Relaxed structures: R3m BaTiO3(11-20) on R-3c AlF3(10-14)

3 cells of BaTiO3(11-20) on 2 of AlF3(10-14), with [0001] along [20-2-1]; the film is strained by −0.3% and −2.1% in the plane and +1.0% along its normal. The learned potential PET-MAD placed the film on the substrate, for up to three pairs of terminations. DFT then relaxed up to 6 Å on each side of the interface, with the rest of the substrate held and the rest of the film rigid, and the same atoms of each slab alone.

The interface (32 Al, 21 Ba, 96 F, 63 O and 21 Ti atoms), relaxed in r2SCAN+rVV10:
233
Lattice="0 6.9255 0 -9.5902 0 0 0 0 53.76" pbc="T T F"
F -7.95 1.26 6.726
F -3.155 1.26 6.726
F -6.472 4.708 6.705
F -1.677 4.708 6.705
Al -7.239 1.037 8.195
Al -2.444 1.037 8.195
Al -7.151 4.495 8.19
Al -2.356 4.495 8.19
F -6.693 2.756 8.294
F -1.898 2.756 8.294
F -7.683 6.22 8.293
F -2.888 6.22 8.293
F -5.718 0.62 9.053
F -0.922 0.62 9.053
F -8.667 4.078 9.053
F -3.872 4.078 9.053
F -8.187 1.332 9.663
F -3.392 1.332 9.663
F -6.195 4.795 9.653
F -1.4 4.795 9.653
Al -4.818 0.869 10.62
Al -0.022 0.869 10.62
F -5.299 2.608 10.641
F -0.504 2.608 10.641
Al -9.569 4.331 10.619
Al -4.774 4.331 10.619
F -9.09 6.071 10.641
F -4.295 6.071 10.641
F -6.269 0.449 11.586
F -1.473 0.449 11.586
F -8.12 3.911 11.587
F -3.325 3.911 11.587
F -8.658 1.129 12.137
F -3.863 1.129 12.137
F -5.729 4.591 12.135
F -0.934 4.591 12.135
Al -7.193 0.713 13.114
Al -2.398 0.713 13.114
F -6.708 2.445 13.114
F -1.913 2.445 13.114
Al -7.193 4.176 13.114
Al -2.398 4.176 13.114
F -7.677 5.907 13.114
F -2.882 5.907 13.114
F -5.752 0.306 14.11
F -0.957 0.306 14.11
F -8.634 3.769 14.11
F -3.839 3.769 14.11
F -8.149 0.977 14.614
F -3.354 0.977 14.614
F -6.236 4.44 14.614
F -1.441 4.44 14.614
Al -4.795 0.571 15.609
Al 0 0.571 15.609
F -5.28 2.302 15.609
F -0.484 2.302 15.609
Al -4.795 4.033 15.609
Al 0 4.033 15.609
F -9.106 5.765 15.609
F -4.311 5.765 15.609
F -6.236 0.164 16.604
F -1.441 0.164 16.604
F -8.149 3.627 16.604
F -3.354 3.627 16.604
F -8.634 0.835 17.108
F -3.839 0.835 17.108
F -5.752 4.298 17.108
F -0.957 4.298 17.108
Al -7.193 0.428 18.103
Al -2.398 0.428 18.103
F -6.708 2.159 18.103
F -1.913 2.159 18.103
Al -7.193 3.891 18.103
Al -2.398 3.891 18.103
F -7.677 5.622 18.103
F -2.882 5.622 18.103
F -5.752 0.021 19.098
F -0.957 0.021 19.098
F -8.634 3.484 19.098
F -3.839 3.484 19.098
F -8.149 0.692 19.602
F -3.354 0.692 19.602
F -6.236 4.155 19.602
F -1.441 4.155 19.602
Al -4.795 0.285 20.598
Al 0 0.285 20.598
F -5.28 2.017 20.598
F -0.484 2.017 20.598
Al -4.795 3.748 20.598
Al 0 3.748 20.598
F -9.106 5.479 20.598
F -4.311 5.479 20.598
F -3.347 3.333 21.539
F -1.453 6.793 21.527
F -8.172 3.319 21.63
F -6.232 6.817 21.617
F -8.64 0.536 22.123
F -3.811 0.556 22.095
F -5.766 3.991 22.102
F -0.985 4.014 22.108
F -2.913 5.367 23.047
Al -7.2 0.108 23.125
Al -2.296 0.137 23.054
F -1.924 1.905 23.07
Al -7.191 3.595 23.115
Al -2.497 3.617 23.072
F -7.684 5.317 23.082
F -6.763 1.847 23.152
F -0.807 6.61 23.948
F -3.995 3.266 23.991
F -5.717 6.549 24.087
F -8.639 3.299 24.167
F -3.226 0.427 24.561
F -1.59 3.978 24.599
F -8.066 0.259 24.72
F -6.314 3.823 24.664
F -0.472 1.751 25.227
Al -4.606 6.915 25.448
F -5.453 1.543 25.474
Al -0.218 3.459 25.485
Al -0.013 0.08 25.68
Al -4.896 3.346 25.684
F -4.507 5.189 25.728
F -9.107 5.05 25.892
F -3.363 2.759 26.226
F -1.506 6.565 26.305
F -4.235 0.301 27.159
F -0.611 3.115 27.162
O -8.884 0.58 27.318
O -5.735 3.334 27.297
O -2.577 4.992 27.784
Ba -6.5 0.66 28.674
Ti -0.053 1.589 28.744
Ba -3.29 2.782 28.718
Ba -0.154 5.22 28.702
O -1.682 0.676 28.807
O -8.081 2.999 28.769
Ti -3.278 6.13 28.806
Ti -6.433 3.96 28.877
O -5.024 5.359 28.918
O -8.879 0.664 30.104
O -5.697 2.916 30.147
O -0.939 2.99 30.139
O -7.36 5.307 30.104
O -4.152 0.693 30.229
O -2.543 5.282 30.343
O -6.521 0.645 31.587
Ba -1.699 0.578 31.615
Ti -4.876 1.628 31.621
Ba -8.121 2.88 31.608
O -3.305 2.943 31.633
Ti -1.71 3.967 31.575
Ba -4.896 5.19 31.643
O -0.094 5.276 31.587
Ti -8.081 6.271 31.608
O -8.908 0.638 33.035
O -4.125 0.629 33.021
O -0.902 2.946 33.001
O -7.315 5.256 32.973
O -5.734 2.962 33.056
O -2.509 5.258 33.094
Ba -6.503 0.562 34.455
O -1.692 0.638 34.456
Ti -0.111 1.65 34.455
O -8.085 2.946 34.456
Ba -3.306 2.87 34.455
Ti -6.504 3.959 34.455
Ba -0.11 5.179 34.455
O -4.888 5.255 34.456
Ti -3.307 6.267 34.455
O -8.916 0.635 35.866
O -4.117 0.637 35.901
O -5.719 2.944 35.866
O -0.921 2.945 35.901
O -7.314 5.254 35.901
O -2.522 5.252 35.866
O -6.487 0.638 37.311
Ba -1.708 0.562 37.31
Ti -4.906 1.65 37.31
Ba -8.101 2.87 37.31
O -3.29 2.946 37.311
Ti -1.709 3.959 37.31
Ba -4.905 5.179 37.31
O -0.093 5.255 37.311
Ti -8.102 6.267 37.31
O -4.121 0.635 38.721
O -0.924 2.944 38.721
O -7.318 5.252 38.721
O -8.912 0.637 38.757
O -5.716 2.945 38.757
O -2.519 5.254 38.757
Ba -6.503 0.562 40.165
O -1.692 0.638 40.166
Ti -0.111 1.65 40.166
O -8.085 2.946 40.166
Ba -3.306 2.87 40.165
Ti -6.504 3.959 40.166
Ba -0.11 5.179 40.165
O -4.888 5.255 40.166
Ti -3.307 6.267 40.166
O -8.916 0.635 41.576
O -4.117 0.637 41.612
O -5.719 2.944 41.576
O -0.921 2.945 41.612
O -7.314 5.254 41.612
O -2.522 5.252 41.576
O -6.497 0.632 43.031
Ba -1.71 0.564 42.983
Ti -4.888 1.625 43.037
Ba -8.103 2.873 42.983
O -3.3 2.941 43.031
Ti -1.692 3.934 43.037
Ba -4.907 5.181 42.983
O -0.103 5.249 43.031
Ti -8.085 6.242 43.037
O -8.919 0.64 44.376
O -5.722 2.948 44.376
O -2.525 5.257 44.376
O -4.162 0.704 44.489
O -0.965 3.013 44.489
O -7.359 5.321 44.489
Ti -9.588 1.548 45.787
Ti -6.391 3.856 45.787
Ti -3.194 6.165 45.787
O -1.784 0.72 45.884
O -8.177 3.029 45.884
O -4.981 5.337 45.884
Ba -6.487 0.586 46.002
Ba -3.29 2.894 46.002
Ba -0.093 5.203 46.002
O -8.874 0.583 47.049
O -5.678 2.892 47.049
O -2.481 5.2 47.049

The strained slab of R3m BaTiO3(11-20) alone (21 Ba, 63 O and 21 Ti atoms), relaxed in r2SCAN+rVV10:
105
Lattice="0 6.9255 0 -9.5902 0 0 0 0 33.6" pbc="T T F"
O -8.879 0.598 7.075
O -5.682 2.906 7.075
O -2.485 5.215 7.075
Ba -6.5 0.619 8.13
Ba -3.303 2.927 8.131
Ba -0.106 5.236 8.132
O -1.796 0.739 8.236
O -8.189 3.047 8.237
O -4.993 5.356 8.236
Ti -0.003 1.577 8.321
Ti -6.397 3.886 8.321
Ti -3.2 6.194 8.321
O -4.176 0.731 9.621
O -0.979 3.039 9.621
O -7.372 5.348 9.621
O -8.935 0.67 9.742
O -5.738 2.979 9.742
O -2.542 5.287 9.742
Ba -1.72 0.594 11.119
O -6.515 0.661 11.081
Ti -4.891 1.656 11.079
Ba -8.114 2.903 11.119
O -3.318 2.969 11.081
Ti -1.695 3.965 11.08
Ba -4.917 5.211 11.119
O -0.121 5.278 11.081
Ti -8.088 6.274 11.08
O -4.122 0.648 12.478
O -0.926 2.956 12.478
O -7.319 5.265 12.478
O -8.923 0.662 12.557
O -5.726 2.97 12.557
O -2.529 5.279 12.557
Ba -6.512 0.577 13.944
O -1.701 0.653 13.945
Ti -0.119 1.666 13.944
Ba -3.315 2.886 13.944
O -8.094 2.962 13.945
Ti -6.513 3.974 13.944
Ba -0.118 5.194 13.944
O -4.897 5.27 13.945
Ti -3.316 6.283 13.944
O -8.925 0.651 15.355
O -4.126 0.652 15.39
O -5.728 2.959 15.355
O -0.929 2.961 15.39
O -7.323 5.269 15.39
O -2.531 5.268 15.355
Ba -1.717 0.577 16.799
O -6.496 0.653 16.8
Ti -4.915 1.666 16.799
Ba -8.11 2.886 16.799
O -3.299 2.962 16.8
Ti -1.718 3.974 16.799
Ba -4.914 5.194 16.799
O -0.102 5.27 16.8
Ti -8.111 6.283 16.799
O -8.921 0.652 18.246
O -4.13 0.651 18.21
O -5.725 2.961 18.246
O -0.933 2.959 18.21
O -7.326 5.268 18.21
O -2.528 5.269 18.246
Ba -6.512 0.577 19.654
O -1.701 0.653 19.655
Ti -0.119 1.666 19.654
Ba -3.315 2.886 19.654
O -8.094 2.962 19.655
Ti -6.513 3.974 19.654
Ba -0.118 5.194 19.654
O -4.897 5.27 19.655
Ti -3.316 6.283 19.654
O -8.925 0.651 21.065
O -4.126 0.652 21.101
O -5.728 2.959 21.065
O -0.929 2.961 21.101
O -7.323 5.269 21.101
O -2.531 5.268 21.065
O -6.505 0.648 22.519
Ba -1.719 0.58 22.472
Ti -4.897 1.641 22.526
Ba -8.112 2.888 22.472
O -3.309 2.957 22.519
Ti -1.701 3.95 22.526
Ba -4.915 5.197 22.472
O -0.112 5.265 22.519
Ti -8.094 6.258 22.526
O -8.928 0.655 23.865
O -5.731 2.964 23.865
O -2.534 5.272 23.865
O -4.171 0.72 23.978
O -0.974 3.028 23.978
O -7.368 5.337 23.978
Ti -0.006 1.563 25.276
Ti -6.4 3.872 25.276
Ti -3.203 6.18 25.276
O -1.793 0.736 25.373
O -8.186 3.044 25.373
O -4.989 5.353 25.373
Ba -6.496 0.601 25.491
Ba -3.299 2.91 25.491
Ba -0.102 5.218 25.491
O -8.883 0.599 26.538
O -5.687 2.907 26.538
O -2.49 5.216 26.538

The interface (32 Al, 21 Ba, 96 F, 63 O and 21 Ti atoms), relaxed in r2SCAN+rVV10:
233
Lattice="0 6.9255 0 -9.5902 0 0 0 0 53.76" pbc="T T F"
F -7.52 1.108 6.617
F -2.725 1.108 6.617
F -6.388 4.782 6.854
F -1.593 4.782 6.854
Al -7.21 1 8.228
Al -2.415 1 8.228
F -6.757 2.754 8.348
F -1.961 2.754 8.348
Al -7.179 4.502 8.285
Al -2.384 4.502 8.285
F -7.77 6.205 8.368
F -2.975 6.205 8.368
F -5.715 0.606 9.123
F -0.92 0.606 9.123
F -8.711 4.073 9.122
F -3.915 4.073 9.122
F -8.21 1.327 9.675
F -3.415 1.327 9.675
F -6.23 4.785 9.754
F -1.435 4.785 9.754
Al -4.813 0.862 10.688
Al -0.018 0.862 10.688
F -5.307 2.594 10.706
F -0.512 2.594 10.706
Al -9.578 4.321 10.698
Al -4.783 4.321 10.698
F -9.1 6.06 10.72
F -4.305 6.06 10.72
F -6.276 0.455 11.655
F -1.481 0.455 11.655
F -8.109 3.909 11.656
F -3.314 3.909 11.656
F -8.633 1.135 12.185
F -3.838 1.135 12.185
F -5.738 4.587 12.211
F -0.943 4.587 12.211
Al -7.193 0.713 13.191
Al -2.398 0.713 13.191
F -6.708 2.445 13.191
F -1.913 2.445 13.191
Al -7.193 4.176 13.191
Al -2.398 4.176 13.191
F -7.677 5.907 13.191
F -2.882 5.907 13.191
F -5.752 0.306 14.186
F -0.957 0.306 14.186
F -8.634 3.769 14.186
F -3.839 3.769 14.186
F -8.149 0.977 14.69
F -3.354 0.977 14.69
F -6.236 4.44 14.69
F -1.441 4.44 14.69
Al -4.795 0.571 15.685
Al 0 0.571 15.685
F -5.28 2.302 15.685
F -0.484 2.302 15.685
Al -4.795 4.033 15.685
Al 0 4.033 15.685
F -9.106 5.765 15.685
F -4.311 5.765 15.685
F -6.236 0.164 16.681
F -1.441 0.164 16.681
F -8.149 3.627 16.681
F -3.354 3.627 16.681
F -8.634 0.835 17.185
F -3.839 0.835 17.185
F -5.752 4.298 17.185
F -0.957 4.298 17.185
Al -7.193 0.428 18.18
Al -2.398 0.428 18.18
F -6.708 2.159 18.18
F -1.913 2.159 18.18
Al -7.193 3.891 18.18
Al -2.398 3.891 18.18
F -7.677 5.622 18.18
F -2.882 5.622 18.18
F -5.752 0.021 19.175
F -0.957 0.021 19.175
F -8.634 3.484 19.175
F -3.839 3.484 19.175
F -8.149 0.692 19.679
F -3.354 0.692 19.679
F -6.236 4.155 19.679
F -1.441 4.155 19.679
Al -4.795 0.285 20.674
Al 0 0.285 20.674
F -5.28 2.017 20.674
F -0.484 2.017 20.674
Al -4.795 3.748 20.674
Al 0 3.748 20.674
F -9.106 5.479 20.674
F -4.311 5.479 20.674
F -8.14 3.345 21.646
F -3.359 3.37 21.764
F -6.167 6.811 21.775
F -1.386 6.804 21.76
F -8.607 0.577 22.139
F -3.765 0.592 22.057
F -5.754 4.028 22.181
F -0.915 4.024 22.201
F -6.711 1.904 23.134
Al -7.214 3.626 23.146
Al -7.233 0.194 23.207
Al -2.478 0.183 23.19
F -1.838 1.885 23.213
F -2.829 5.333 23.207
F -7.674 5.37 23.18
Al -2.281 3.625 23.272
F -8.629 3.234 24.16
F -3.648 3.17 24.346
F -3.696 0.545 24.39
F -1.214 6.703 24.413
F -6.063 6.825 24.482
F -8.354 0.561 24.6
F -6.265 3.816 24.657
F -1.282 3.869 24.827
F -4.495 5.248 25.301
Al -4.8 3.561 25.583
F -8.851 5.347 25.553
Al -0.052 0.007 25.655
Al -4.847 0.058 25.811
Al -9.281 3.544 25.829
F -5.141 1.88 25.903
F -0.31 1.755 26.006
F -7.744 2.898 26.514
F -3.327 6.799 26.594
F -0.855 6.563 27.157
F -4.69 3.972 27.289
O -5.931 6.711 27.306
O -0.061 4.061 27.503
O -2.804 2.123 27.647
Ba -6.939 4.179 28.705
O -8.398 6.589 28.733
Ti -6.732 0.555 28.816
Ba -0.514 1.817 28.825
O -5.365 1.951 28.924
Ti -3.641 2.891 28.896
Ti -0.529 5.164 28.872
Ba -3.653 6.507 28.941
O -2.183 4.367 29.015
O -7.725 1.957 30.202
O -9.29 4.243 30.211
O -6.082 6.503 30.194
O -2.905 1.914 30.339
O -4.574 4.283 30.288
O -1.274 6.587 30.251
Ti -2.067 0.642 31.704
Ba -5.288 1.845 31.688
O -0.483 1.932 31.683
Ti -8.442 2.919 31.663
O -6.91 4.231 31.682
Ba -2.081 4.16 31.723
Ti -5.271 5.215 31.698
Ba -8.476 6.468 31.659
O -3.675 6.532 31.721
O -7.69 1.914 33.056
O -9.296 4.237 33.127
O -4.506 4.208 33.089
O -6.106 6.547 33.124
O -1.282 6.539 33.086
O -2.888 1.916 33.15
Ti -6.881 0.618 34.533
Ba -0.487 1.838 34.533
O -5.266 1.914 34.534
Ti -3.685 2.926 34.533
Ba -6.88 4.146 34.533
O -2.069 4.222 34.534
Ti -0.488 5.235 34.533
O -8.463 6.531 34.534
Ba -3.684 6.455 34.533
O -2.9 1.911 35.944
O -9.293 4.22 35.944
O -6.096 6.528 35.944
O -7.691 1.913 35.98
O -4.495 4.221 35.98
O -1.298 6.53 35.98
Ti -2.086 0.618 37.388
Ba -5.282 1.838 37.388
O -0.471 1.914 37.389
Ti -8.48 2.926 37.388
Ba -2.085 4.146 37.388
O -6.864 4.222 37.389
Ti -5.283 5.235 37.388
Ba -8.479 6.455 37.388
O -3.667 6.531 37.389
O -7.695 1.911 38.799
O -2.896 1.913 38.834
O -9.29 4.221 38.834
O -4.498 4.22 38.799
O -6.093 6.53 38.834
O -1.301 6.528 38.799
Ti -6.881 0.618 40.243
Ba -0.487 1.838 40.243
O -5.266 1.914 40.244
Ti -3.685 2.926 40.243
Ba -6.88 4.146 40.243
O -2.069 4.222 40.244
Ti -0.488 5.235 40.243
O -8.463 6.531 40.244
Ba -3.684 6.455 40.243
O -7.691 1.913 41.69
O -2.9 1.911 41.654
O -9.293 4.22 41.654
O -4.495 4.221 41.69
O -6.096 6.528 41.654
O -1.298 6.53 41.69
Ti -2.069 0.593 43.115
Ba -5.284 1.84 43.061
O -0.48 1.909 43.108
Ti -8.463 2.902 43.115
Ba -2.087 4.149 43.061
O -6.874 4.217 43.108
Ti -5.266 5.21 43.115
Ba -8.481 6.457 43.061
O -3.677 6.526 43.108
O -2.903 1.916 44.454
O -9.296 4.225 44.454
O -6.099 6.533 44.454
O -7.736 1.98 44.567
O -4.54 4.289 44.567
O -1.343 6.597 44.567
Ti -6.769 0.515 45.864
Ti -3.572 2.824 45.864
Ti -0.375 5.133 45.864
O -5.358 1.996 45.962
O -2.161 4.305 45.962
O -8.555 6.613 45.962
Ba -0.471 1.862 46.08
Ba -6.864 4.17 46.08
Ba -3.668 6.479 46.08
O -2.858 1.859 47.127
O -9.252 4.168 47.127
O -6.055 6.476 47.127

The interface (32 Al, 21 Ba, 96 F, 63 O and 21 Ti atoms), relaxed in r2SCAN+rVV10:
233
Lattice="0 6.9255 0 -9.5902 0 0 0 0 53.76" pbc="T T F"
F -6.757 4.646 6.591
F -1.962 4.646 6.591
F -7.797 1.227 6.655
F -3.002 1.227 6.655
Al -7.208 1.037 8.176
Al -2.413 1.037 8.176
Al -7.195 4.486 8.162
Al -2.4 4.486 8.162
F -6.684 2.761 8.295
F -1.889 2.761 8.295
F -7.676 6.227 8.298
F -2.881 6.227 8.298
F -5.688 0.613 9.027
F -0.893 0.613 9.027
F -8.696 4.066 9.026
F -3.901 4.066 9.026
F -8.18 1.341 9.635
F -3.385 1.341 9.635
F -6.202 4.793 9.61
F -1.407 4.793 9.61
Al -4.807 0.867 10.597
Al -0.012 0.867 10.597
F -5.296 2.601 10.627
F -0.501 2.601 10.627
Al -9.583 4.33 10.589
Al -4.788 4.33 10.589
F -9.085 6.068 10.613
F -4.29 6.068 10.613
F -6.263 0.432 11.56
F -1.468 0.432 11.56
F -8.129 3.917 11.568
F -3.334 3.917 11.568
F -8.654 1.127 12.11
F -3.858 1.127 12.11
F -5.746 4.591 12.098
F -0.951 4.591 12.098
Al -7.193 0.713 13.087
Al -2.398 0.713 13.087
F -6.708 2.445 13.087
F -1.913 2.445 13.087
Al -7.193 4.176 13.087
Al -2.398 4.176 13.087
F -7.677 5.907 13.087
F -2.882 5.907 13.087
F -5.752 0.306 14.083
F -0.957 0.306 14.083
F -8.634 3.769 14.083
F -3.839 3.769 14.083
F -8.149 0.977 14.587
F -3.354 0.977 14.587
F -6.236 4.44 14.587
F -1.441 4.44 14.587
Al -4.795 0.571 15.582
Al 0 0.571 15.582
F -5.28 2.302 15.582
F -0.484 2.302 15.582
Al -4.795 4.033 15.582
Al 0 4.033 15.582
F -9.106 5.765 15.582
F -4.311 5.765 15.582
F -6.236 0.164 16.577
F -1.441 0.164 16.577
F -8.149 3.627 16.577
F -3.354 3.627 16.577
F -8.634 0.835 17.081
F -3.839 0.835 17.081
F -5.752 4.298 17.081
F -0.957 4.298 17.081
Al -7.193 0.428 18.076
Al -2.398 0.428 18.076
F -6.708 2.159 18.076
F -1.913 2.159 18.076
Al -7.193 3.891 18.076
Al -2.398 3.891 18.076
F -7.677 5.622 18.076
F -2.882 5.622 18.076
F -5.752 0.021 19.071
F -0.957 0.021 19.071
F -8.634 3.484 19.071
F -3.839 3.484 19.071
F -8.149 0.692 19.575
F -3.354 0.692 19.575
F -6.236 4.155 19.575
F -1.441 4.155 19.575
Al -4.795 0.285 20.571
Al 0 0.285 20.571
F -5.28 2.017 20.571
F -0.484 2.017 20.571
Al -4.795 3.748 20.571
Al 0 3.748 20.571
F -9.106 5.479 20.571
F -4.311 5.479 20.571
F -3.413 3.344 21.643
F -1.362 6.811 21.674
F -8.265 3.367 21.781
F -6.133 6.874 21.768
F -3.739 0.641 21.905
F -1.038 4.093 21.922
F -8.589 0.568 22.089
F -5.819 3.979 22.074
F -1.89 1.906 23.046
Al -2.302 3.672 23.042
F -2.94 5.368 23.015
Al -2.497 0.196 23.052
F -7.663 5.395 23.127
Al -7.221 0.195 23.214
Al -7.191 3.688 23.243
F -6.816 1.937 23.288
F -3.765 0.497 24.222
F -1.08 4.095 24.247
F -3.526 3.29 24.273
F -1.34 6.666 24.349
F -6.029 6.786 24.511
F -8.345 3.494 24.632
F -5.981 4.125 24.567
F -8.349 0.305 24.675
F -0.492 1.867 25.213
Al -0.241 0.198 25.597
F -5.309 2.069 25.585
Al -4.57 3.688 25.564
Al -4.756 0.305 25.762
Al -0.24 3.544 25.798
F -4.301 5.412 25.768
F -9.481 5.429 26.069
F -3.238 0.879 26.414
F -1.827 3.539 26.442
O -5.675 0.259 27.335
F -0.543 0.607 27.275
F -4.255 3.402 27.279
O -8.94 3.124 27.38
O -2.388 5.573 27.848
Ba -3.183 0.874 28.847
Ti -9.566 2.117 28.846
Ba -6.421 3.05 28.792
O -7.974 0.714 28.869
Ti -3.143 4.476 28.889
Ba -0.019 5.428 28.866
O -1.602 3.014 28.992
O -4.873 5.29 29.035
Ti -6.325 6.656 28.962
O -5.589 0.798 30.224
O -8.768 3.048 30.195
O -7.234 5.319 30.201
O -0.829 0.708 30.26
O -4.055 3.004 30.329
O -2.424 5.353 30.433
Ba -8.009 0.821 31.706
O -3.199 0.757 31.744
Ti -4.763 2.068 31.72
O -6.417 3.056 31.692
Ba -1.592 3.123 31.724
Ti -7.966 4.345 31.724
O -9.567 5.353 31.697
Ba -4.783 5.433 31.735
Ti -1.601 6.654 31.688
O -0.79 0.757 33.111
O -8.795 3.066 33.134
O -4.017 3.073 33.123
O -7.201 5.369 33.078
O -5.627 0.736 33.157
O -2.395 5.368 33.197
O -7.974 0.754 34.559
Ba -3.195 0.83 34.559
Ti 0.001 2.05 34.559
Ba -6.392 3.139 34.559
O -1.58 3.062 34.559
Ti -3.196 4.358 34.559
Ba -9.589 5.447 34.559
O -4.777 5.371 34.559
Ti -6.393 6.667 34.559
O -5.608 0.757 35.97
O -0.809 0.755 36.005
O -8.805 3.065 35.97
O -4.006 3.063 36.005
O -7.203 5.372 36.005
O -2.411 5.374 35.97
Ba -7.99 0.83 37.414
O -3.179 0.754 37.415
Ti -4.794 2.05 37.414
O -6.376 3.062 37.415
Ba -1.597 3.139 37.414
Ti -7.991 4.358 37.414
O -9.572 5.371 37.415
Ba -4.794 5.447 37.414
Ti -1.598 6.667 37.414
O -0.813 0.757 38.825
O -4.01 3.065 38.825
O -7.206 5.374 38.825
O -5.604 0.755 38.861
O -8.801 3.063 38.861
O -2.408 5.372 38.861
O -7.974 0.754 40.27
Ba -3.195 0.83 40.269
Ti 0.001 2.05 40.269
Ba -6.392 3.139 40.269
O -1.58 3.062 40.27
Ti -3.196 4.358 40.269
Ba -9.589 5.447 40.269
O -4.777 5.371 40.27
Ti -6.393 6.667 40.269
O -5.608 0.757 41.68
O -0.809 0.755 41.716
O -8.805 3.065 41.68
O -4.006 3.063 41.716
O -7.203 5.372 41.716
O -2.411 5.374 41.68
Ba -7.992 0.828 43.087
O -3.188 0.759 43.134
Ti -4.777 2.075 43.141
O -6.385 3.068 43.134
Ba -1.599 3.136 43.087
Ti -7.974 4.383 43.141
O -9.582 5.376 43.134
Ba -4.795 5.445 43.087
Ti -1.58 6.692 43.141
O -5.611 0.752 44.48
O -8.807 3.06 44.48
O -2.414 5.369 44.48
O -0.854 0.688 44.593
O -4.051 2.996 44.593
O -7.248 5.305 44.593
Ti -9.477 2.152 45.891
Ti -3.083 4.461 45.891
Ti -6.28 6.769 45.891
O -8.066 0.672 45.988
O -1.673 2.98 45.988
O -4.869 5.289 45.988
Ba -3.179 0.806 46.106
Ba -6.376 3.115 46.106
Ba -9.572 5.423 46.106
O -5.566 0.809 47.153
O -8.763 3.117 47.153
O -2.37 5.426 47.153
